Relaxed crystal structures

CoSb2O6 (P-31m), relaxed in r2SCAN:
{"group": "P-31m", "cell": {"a": 5.189, "c": 4.458}, "sites": [["Co", "1a", 0, 0, 0], ["Sb", "2d", "1/3", "2/3", 0.5], ["O", "6k", 0.3503, 0, 0.262]]}

TmMn2O6 (P-31m), relaxed in r2SCAN:
{"group": "P-31m", "cell": {"a": 4.871, "c": 4.759}, "sites": [["Tm", "1a", 0, 0, 0], ["Mn", "2d", "1/3", "2/3", 0.5], ["O", "6k", 0.3652, 0, 0.2829]]}
